Relaxed structures from a DFT study of these cases:
- HfI4 adsorbed on bare C54-TiSi2(001)
- the reaction HfI4 → HfI3* + I* on bare C54-TiSi2(001)

They can include metastable forms and reference structures, such as a clean host or a free molecule. Learned potentials proposed many of the starting structures, and made any amorphous part.

A slab (HfI4Si64Ti32), relaxed in r2SCAN+rVV10 with the first 48 atoms held:
101
Lattice="12.5473 0 0 -1.763 12.492 0 0 0 25" pbc="T T F"
Si 4.962 0.254 6
Ti 2.242 0.781 6
Si 12.07 1.307 6
Si 9.447 1.816 6
Ti 6.727 2.342 6
Si 4.008 2.869 6
Si 1.384 3.377 6
Ti 11.212 3.904 6
Si 8.493 4.43 6
Si 5.869 4.939 6
Ti 3.15 5.465 6
Si 0.43 5.992 6
Si 10.354 6.5 6
Ti 7.634 7.027 6
Si 4.915 7.553 6
Si 2.292 8.062 6
Ti -0.428 8.588 6
Si 9.4 9.115 6
Si 6.776 9.623 6
Ti 4.057 10.15 6
Si 1.338 10.676 6
Si -1.286 11.184 6
Ti 8.542 11.711 6
Si 5.822 12.238 6
Ti 0 0 8.127
Si 9.828 0.527 8.127
Si 7.204 1.035 8.127
Ti 4.485 1.562 8.127
Si 1.765 2.088 8.127
Si 11.689 2.596 8.127
Ti 8.97 3.123 8.127
Si 6.25 3.65 8.127
Si 3.627 4.158 8.127
Ti 0.907 4.684 8.127
Si 10.735 5.211 8.127
Si 8.112 5.719 8.127
Ti 5.392 6.246 8.127
Si 2.673 6.773 8.127
Si 0.049 7.281 8.127
Ti 9.877 7.808 8.127
Si 7.158 8.334 8.127
Si 4.534 8.842 8.127
Ti 1.814 9.369 8.127
Si -0.905 9.896 8.127
Si 9.019 10.404 8.127
Ti 6.299 10.93 8.127
Si 3.58 11.457 8.127
Si 0.956 11.965 8.127
Si 3.567 0.519 10.242
Si 10.796 8.849 10.243
Si 2.732 10.422 10.247
Si 9.865 11.441 10.249
Ti 6.286 0.004 10.286
Si 0.919 1.032 10.294
Ti 10.744 1.554 10.31
Si 8.028 2.111 10.266
Si 5.415 2.593 10.289
Ti 2.7 3.119 10.318
Si -0.002 3.658 10.306
Si 9.873 4.185 10.257
Ti 7.181 4.685 10.276
Si 4.491 5.183 10.256
Si 1.816 5.711 10.306
Ti 11.663 6.25 10.319
Si 8.949 6.771 10.284
Si 6.333 7.257 10.267
Ti 3.619 7.815 10.311
Si 0.896 8.336 10.293
Ti 8.074 9.366 10.295
Si 5.366 9.909 10.271
Ti 0.025 10.93 10.263
Si 7.232 11.959 10.267
Si 11.289 0.084 12.346
Si 3.198 1.661 12.326
Si 10.228 3.021 12.318
Si 4.129 6.344 12.317
Si 11.163 7.708 12.329
Si 3.08 9.289 12.344
Ti 8.513 0.795 12.376
Si 5.788 1.355 12.386
Si 7.653 3.322 12.389
Si 2.22 4.492 12.424
Si -0.408 4.874 12.424
Si 6.699 6.046 12.393
Si 8.579 7.99 12.381
Ti 5.849 8.58 12.371
Si 0.522 9.607 12.399
Ti 10.323 10.131 12.391
Si 7.565 10.76 12.394
Si 5.022 11.126 12.401
Ti 2.271 11.729 12.394
Si -0.468 12.252 12.399
Ti 0.434 2.341 12.467
Ti 4.954 3.903 12.5
Ti 9.407 5.461 12.498
Ti 1.382 7.027 12.467
Hf 0.907 4.683 14.641
I 3.808 3.896 15.218
I 10.554 5.471 15.217
I 0.221 2.022 15.283
I 1.6 7.343 15.282

A slab (HfI4Si64Ti32), relaxed in r2SCAN+rVV10 with the first 48 atoms held:
101
Lattice="12.5473 0 0 -1.763 12.492 0 0 0 25" pbc="T T F"
Si 4.962 0.254 6
Ti 2.242 0.781 6
Si 12.07 1.307 6
Si 9.447 1.816 6
Ti 6.727 2.342 6
Si 4.008 2.869 6
Si 1.384 3.377 6
Ti 11.212 3.904 6
Si 8.493 4.43 6
Si 5.869 4.939 6
Ti 3.15 5.465 6
Si 0.43 5.992 6
Si 10.354 6.5 6
Ti 7.634 7.027 6
Si 4.915 7.553 6
Si 2.292 8.062 6
Ti -0.428 8.588 6
Si 9.4 9.115 6
Si 6.776 9.623 6
Ti 4.057 10.15 6
Si 1.338 10.676 6
Si -1.286 11.184 6
Ti 8.542 11.711 6
Si 5.822 12.238 6
Ti 0 0 8.127
Si 9.828 0.527 8.127
Si 7.204 1.035 8.127
Ti 4.485 1.562 8.127
Si 1.765 2.088 8.127
Si 11.689 2.596 8.127
Ti 8.97 3.123 8.127
Si 6.25 3.65 8.127
Si 3.627 4.158 8.127
Ti 0.907 4.684 8.127
Si 10.735 5.211 8.127
Si 8.112 5.719 8.127
Ti 5.392 6.246 8.127
Si 2.673 6.773 8.127
Si 0.049 7.281 8.127
Ti 9.877 7.808 8.127
Si 7.158 8.334 8.127
Si 4.534 8.842 8.127
Ti 1.814 9.369 8.127
Si -0.905 9.896 8.127
Si 9.019 10.404 8.127
Ti 6.299 10.93 8.127
Si 3.58 11.457 8.127
Si 0.956 11.965 8.127
Si 8.066 2.063 10.247
Ti 2.696 3.123 10.25
Si 9.874 4.183 10.247
Ti 11.65 6.255 10.232
Si 6.296 7.32 10.245
Ti 8.088 9.369 10.241
Si 9.881 11.418 10.245
Ti 4.527 12.482 10.232
Si 3.549 0.545 10.333
Si 0.926 1.061 10.265
Si 5.413 2.56 10.312
Si -0.021 3.686 10.311
Si 4.466 5.185 10.265
Si 1.843 5.701 10.333
Si 8.926 6.824 10.278
Ti 3.609 7.823 10.311
Si 0.91 8.286 10.286
Si 10.827 8.805 10.28
Si 5.35 9.933 10.28
Si 2.719 10.452 10.286
Ti 0.02 10.915 10.311
Si 7.25 11.915 10.278
Ti 10.757 1.56 10.351
Ti 7.182 4.686 10.351
Si 4.079 6.345 12.332
Si -0.452 12.394 12.332
Si 11.3 0.029 12.356
Ti 8.589 0.737 12.369
Si 5.815 1.22 12.395
Si 7.699 3.139 12.365
Si 10.241 3.107 12.366
Si -0.423 5.026 12.396
Ti 9.351 5.509 12.369
Si 6.637 6.216 12.356
Si 11.168 7.492 12.403
Si 8.537 8.158 12.436
Ti 5.777 8.624 12.392
Si 3.093 9.305 12.378
Si 0.537 9.433 12.378
Ti 10.4 10.115 12.392
Si 7.639 10.582 12.436
Si 5.008 11.245 12.402
Si 3.098 1.915 12.465
Ti 0.402 2.367 12.499
Ti 4.99 3.879 12.5
Si 2.294 4.332 12.465
Ti 1.411 6.962 12.567
Ti 2.217 11.777 12.567
Hf 2.697 3.123 14.758
I 3.517 0.221 15.344
I 0.041 2.337 15.328
I 5.353 3.909 15.328
I 1.876 6.027 15.344

A slab (HfI4Si64Ti32), relaxed in r2SCAN+rVV10 with the first 48 atoms held:
101
Lattice="12.5473 0 0 -1.763 12.492 0 0 0 25" pbc="T T F"
Si 4.962 0.254 6
Ti 2.242 0.781 6
Si 12.07 1.307 6
Si 9.447 1.816 6
Ti 6.727 2.342 6
Si 4.008 2.869 6
Si 1.384 3.377 6
Ti 11.212 3.904 6
Si 8.493 4.43 6
Si 5.869 4.939 6
Ti 3.15 5.465 6
Si 0.43 5.992 6
Si 10.354 6.5 6
Ti 7.634 7.027 6
Si 4.915 7.553 6
Si 2.292 8.062 6
Ti -0.428 8.588 6
Si 9.4 9.115 6
Si 6.776 9.623 6
Ti 4.057 10.15 6
Si 1.338 10.676 6
Si -1.286 11.184 6
Ti 8.542 11.711 6
Si 5.822 12.238 6
Ti 0 0 8.127
Si 9.828 0.527 8.127
Si 7.204 1.035 8.127
Ti 4.485 1.562 8.127
Si 1.765 2.088 8.127
Si 11.689 2.596 8.127
Ti 8.97 3.123 8.127
Si 6.25 3.65 8.127
Si 3.627 4.158 8.127
Ti 0.907 4.684 8.127
Si 10.735 5.211 8.127
Si 8.112 5.719 8.127
Ti 5.392 6.246 8.127
Si 2.673 6.773 8.127
Si 0.049 7.281 8.127
Ti 9.877 7.808 8.127
Si 7.158 8.334 8.127
Si 4.534 8.842 8.127
Ti 1.814 9.369 8.127
Si -0.905 9.896 8.127
Si 9.019 10.404 8.127
Ti 6.299 10.93 8.127
Si 3.58 11.457 8.127
Si 0.956 11.965 8.127
Si 5.406 2.603 10.241
Ti 2.683 3.126 10.247
Si 9.884 4.181 10.244
Si 4.478 5.188 10.244
Ti -0.869 6.244 10.247
Si 8.956 6.766 10.241
Ti 6.261 0.006 10.314
Si 3.546 0.566 10.307
Si 0.927 1.046 10.259
Ti 10.774 1.565 10.317
Si 8.06 2.072 10.281
Si -0.035 3.686 10.293
Ti 7.181 4.684 10.292
Si 1.849 5.683 10.293
Si 6.302 7.296 10.281
Ti 3.587 7.804 10.317
Si 0.886 8.324 10.26
Si 10.815 8.803 10.307
Ti 8.101 9.363 10.315
Si 5.388 9.912 10.301
Si 2.7 10.441 10.254
Ti 0.026 10.931 10.316
Si 9.898 11.42 10.254
Si 7.211 11.949 10.301
Si 11.291 0.065 12.32
Si 5.754 1.45 12.324
Si 10.262 3.067 12.34
Si 4.1 6.302 12.34
Si 8.607 7.918 12.324
Si 3.071 9.304 12.319
Si 3.14 1.903 12.431
Ti 0.418 2.363 12.393
Si 7.714 3.276 12.381
Ti 4.976 3.894 12.39
Si 2.232 4.348 12.438
Si -0.42 5.021 12.438
Ti 9.385 5.475 12.39
Si 6.647 6.093 12.382
Ti 1.396 7.006 12.393
Si 11.222 7.467 12.431
Si 0.52 9.472 12.379
Si 7.61 10.719 12.419
Si 4.987 11.143 12.419
Si -0.467 12.391 12.379
Ti 8.56 0.765 12.459
Ti 5.801 8.604 12.459
Ti 10.365 10.122 12.483
Ti 2.233 11.738 12.484
Hf 6.299 10.931 14.636
I 9.192 10.108 15.204
I 3.4 11.749 15.207
I 8.793 1.087 15.278
I 5.573 8.282 15.279

A slab (HfI4Si64Ti32), relaxed in r2SCAN+rVV10 with the first 48 atoms held:
101
Lattice="12.5473 0 0 -1.763 12.492 0 0 0 25" pbc="T T F"
Si 4.962 0.254 6
Ti 2.242 0.781 6
Si 12.07 1.307 6
Si 9.447 1.816 6
Ti 6.727 2.342 6
Si 4.008 2.869 6
Si 1.384 3.377 6
Ti 11.212 3.904 6
Si 8.493 4.43 6
Si 5.869 4.939 6
Ti 3.15 5.465 6
Si 0.43 5.992 6
Si 10.354 6.5 6
Ti 7.634 7.027 6
Si 4.915 7.553 6
Si 2.292 8.062 6
Ti -0.428 8.588 6
Si 9.4 9.115 6
Si 6.776 9.623 6
Ti 4.057 10.15 6
Si 1.338 10.676 6
Si -1.286 11.184 6
Ti 8.542 11.711 6
Si 5.822 12.238 6
Ti 0 0 8.127
Si 9.828 0.527 8.127
Si 7.204 1.035 8.127
Ti 4.485 1.562 8.127
Si 1.765 2.088 8.127
Si 11.689 2.596 8.127
Ti 8.97 3.123 8.127
Si 6.25 3.65 8.127
Si 3.627 4.158 8.127
Ti 0.907 4.684 8.127
Si 10.735 5.211 8.127
Si 8.112 5.719 8.127
Ti 5.392 6.246 8.127
Si 2.673 6.773 8.127
Si 0.049 7.281 8.127
Ti 9.877 7.808 8.127
Si 7.158 8.334 8.127
Si 4.534 8.842 8.127
Ti 1.814 9.369 8.127
Si -0.905 9.896 8.127
Si 9.019 10.404 8.127
Ti 6.299 10.93 8.127
Si 3.58 11.457 8.127
Si 0.956 11.965 8.127
Ti 6.257 0.01 10.233
Si 0.903 1.074 10.245
Ti 2.696 3.123 10.241
Si 4.49 5.172 10.245
Ti -0.865 6.237 10.233
Si 0.91 8.309 10.247
Ti 8.088 9.369 10.249
Si 2.718 10.429 10.246
Si 3.534 0.578 10.278
Ti 10.763 1.578 10.311
Si 8.065 2.04 10.286
Si 5.435 2.559 10.279
Si -0.043 3.686 10.28
Si 9.874 4.206 10.286
Ti 7.176 4.669 10.312
Si 1.858 5.668 10.278
Si 8.942 6.791 10.333
Si 6.318 7.307 10.264
Si 10.805 8.807 10.31
Si 5.371 9.931 10.311
Si 9.858 11.432 10.265
Si 7.234 11.947 10.333
Ti 3.602 7.805 10.351
Ti 0.028 10.933 10.351
Si 11.233 0.099 12.332
Si 6.703 6.147 12.332
Si 5.771 1.249 12.403
Si 3.146 1.912 12.435
Ti 0.386 2.378 12.393
Si 10.251 3.061 12.379
Si 7.695 3.188 12.378
Ti 5.009 3.868 12.392
Si 2.249 4.334 12.437
Si -0.38 4.996 12.402
Si 4.143 6.274 12.355
Ti 1.433 6.982 12.369
Si 11.204 7.472 12.393
Si 0.546 9.387 12.366
Si 3.089 9.353 12.365
Si 4.972 11.269 12.395
Ti 2.196 11.755 12.368
Si -0.518 12.462 12.355
Si 8.49 8.161 12.463
Ti 5.796 8.612 12.499
Ti 10.381 10.126 12.499
Si 7.688 10.577 12.464
Ti 8.565 0.715 12.566
Ti 9.374 5.532 12.568
Hf 8.088 9.369 14.757
I 8.913 6.464 15.343
I 5.433 8.581 15.328
I 10.743 10.155 15.328
I 7.266 12.271 15.344

A slab (HfI4Si64Ti32), relaxed in r2SCAN+rVV10 with the first 48 atoms held:
101
Lattice="12.5473 0 0 -1.763 12.492 0 0 0 25" pbc="T T F"
Si 4.962 0.254 6
Ti 2.242 0.781 6
Si 12.07 1.307 6
Si 9.447 1.816 6
Ti 6.727 2.342 6
Si 4.008 2.869 6
Si 1.384 3.377 6
Ti 11.212 3.904 6
Si 8.493 4.43 6
Si 5.869 4.939 6
Ti 3.15 5.465 6
Si 0.43 5.992 6
Si 10.354 6.5 6
Ti 7.634 7.027 6
Si 4.915 7.553 6
Si 2.292 8.062 6
Ti -0.428 8.588 6
Si 9.4 9.115 6
Si 6.776 9.623 6
Ti 4.057 10.15 6
Si 1.338 10.676 6
Si -1.286 11.184 6
Ti 8.542 11.711 6
Si 5.822 12.238 6
Ti 0 0 8.127
Si 9.828 0.527 8.127
Si 7.204 1.035 8.127
Ti 4.485 1.562 8.127
Si 1.765 2.088 8.127
Si 11.689 2.596 8.127
Ti 8.97 3.123 8.127
Si 6.25 3.65 8.127
Si 3.627 4.158 8.127
Ti 0.907 4.684 8.127
Si 10.735 5.211 8.127
Si 8.112 5.719 8.127
Ti 5.392 6.246 8.127
Si 2.673 6.773 8.127
Si 0.049 7.281 8.127
Ti 9.877 7.808 8.127
Si 7.158 8.334 8.127
Si 4.534 8.842 8.127
Ti 1.814 9.369 8.127
Si -0.905 9.896 8.127
Si 9.019 10.404 8.127
Ti 6.299 10.93 8.127
Si 3.58 11.457 8.127
Si 0.956 11.965 8.127
Si 8.066 2.064 10.246
Ti 2.696 3.123 10.25
Si 9.875 4.183 10.247
Ti 11.65 6.255 10.234
Si 6.295 7.32 10.245
Ti 8.087 9.369 10.242
Si 9.881 11.418 10.244
Ti 4.527 12.483 10.233
Si 3.549 0.545 10.333
Si 0.926 1.061 10.264
Si 5.412 2.561 10.311
Si -0.021 3.685 10.31
Si 4.466 5.186 10.265
Si 1.843 5.701 10.334
Si 8.926 6.824 10.278
Ti 3.608 7.823 10.311
Si 0.91 8.286 10.286
Si 10.826 8.806 10.279
Si 5.349 9.932 10.279
Si 2.719 10.451 10.286
Ti 0.02 10.915 10.312
Si 7.251 11.914 10.277
Ti 10.757 1.56 10.351
Ti 7.183 4.687 10.351
Si 4.08 6.346 12.332
Si -0.452 12.394 12.332
Si 11.3 0.029 12.355
Ti 8.589 0.736 12.368
Si 5.812 1.223 12.394
Si 7.695 3.138 12.366
Si 10.238 3.105 12.366
Si -0.418 5.02 12.392
Ti 9.351 5.509 12.369
Si 6.639 6.217 12.355
Si 11.162 7.497 12.401
Si 8.535 8.159 12.438
Ti 5.777 8.624 12.392
Si 3.092 9.304 12.379
Si 0.535 9.432 12.378
Ti 10.398 10.114 12.392
Si 7.641 10.581 12.438
Si 5.009 11.242 12.401
Si 3.097 1.915 12.464
Ti 0.403 2.367 12.499
Ti 4.989 3.88 12.499
Si 2.295 4.331 12.464
Ti 1.412 6.962 12.568
Ti 2.217 11.777 12.566
Hf 2.696 3.122 14.757
I 3.517 0.22 15.343
I 0.039 2.337 15.327
I 5.351 3.911 15.328
I 1.873 6.027 15.342

A slab (HfI4Si64Ti32), relaxed in r2SCAN+rVV10 with the first 48 atoms held:
101
Lattice="12.5473 0 0 -1.763 12.492 0 0 0 25" pbc="T T F"
Si 4.962 0.254 6
Ti 2.242 0.781 6
Si 12.07 1.307 6
Si 9.447 1.816 6
Ti 6.727 2.342 6
Si 4.008 2.869 6
Si 1.384 3.377 6
Ti 11.212 3.904 6
Si 8.493 4.43 6
Si 5.869 4.939 6
Ti 3.15 5.465 6
Si 0.43 5.992 6
Si 10.354 6.5 6
Ti 7.634 7.027 6
Si 4.915 7.553 6
Si 2.292 8.062 6
Ti -0.428 8.588 6
Si 9.4 9.115 6
Si 6.776 9.623 6
Ti 4.057 10.15 6
Si 1.338 10.676 6
Si -1.286 11.184 6
Ti 8.542 11.711 6
Si 5.822 12.238 6
Ti 0 0 8.127
Si 9.828 0.527 8.127
Si 7.204 1.035 8.127
Ti 4.485 1.562 8.127
Si 1.765 2.088 8.127
Si 11.689 2.596 8.127
Ti 8.97 3.123 8.127
Si 6.25 3.65 8.127
Si 3.627 4.158 8.127
Ti 0.907 4.684 8.127
Si 10.735 5.211 8.127
Si 8.112 5.719 8.127
Ti 5.392 6.246 8.127
Si 2.673 6.773 8.127
Si 0.049 7.281 8.127
Ti 9.877 7.808 8.127
Si 7.158 8.334 8.127
Si 4.534 8.842 8.127
Ti 1.814 9.369 8.127
Si -0.905 9.896 8.127
Si 9.019 10.404 8.127
Ti 6.299 10.93 8.127
Si 3.58 11.457 8.127
Si 0.956 11.965 8.127
Ti 6.258 0.009 10.233
Si 0.904 1.073 10.245
Ti 2.696 3.122 10.241
Si 4.49 5.172 10.245
Ti -0.865 6.236 10.235
Si 0.91 8.31 10.247
Ti 8.088 9.369 10.249
Si 2.718 10.429 10.247
Si 3.534 0.577 10.278
Ti 10.764 1.577 10.311
Si 8.065 2.04 10.286
Si 5.435 2.559 10.28
Si -0.043 3.685 10.278
Si 9.874 4.205 10.286
Ti 7.177 4.669 10.311
Si 1.858 5.668 10.278
Si 8.942 6.791 10.333
Si 6.318 7.306 10.265
Si 10.805 8.808 10.309
Si 5.371 9.932 10.311
Si 9.857 11.432 10.265
Si 7.235 11.947 10.333
Ti 3.601 7.805 10.351
Ti 0.028 10.933 10.351
Si 11.235 0.1 12.333
Si 6.705 6.147 12.332
Si 5.775 1.247 12.403
Si 3.145 1.912 12.436
Ti 0.386 2.376 12.392
Si 10.248 3.059 12.379
Si 7.691 3.187 12.378
Ti 5.007 3.868 12.392
Si 2.249 4.334 12.436
Si -0.373 4.989 12.399
Si 4.145 6.274 12.355
Ti 1.432 6.983 12.368
Si 11.199 7.477 12.391
Si 0.544 9.386 12.366
Si 3.087 9.353 12.365
Si 4.971 11.27 12.395
Ti 2.197 11.755 12.369
Si -0.516 12.461 12.355
Si 8.49 8.163 12.464
Ti 5.795 8.612 12.5
Ti 10.381 10.126 12.499
Si 7.686 10.577 12.464
Ti 8.565 0.715 12.567
Ti 9.375 5.532 12.566
Hf 8.088 9.37 14.757
I 8.913 6.465 15.342
I 5.434 8.58 15.328
I 10.743 10.157 15.328
I 7.267 12.272 15.344
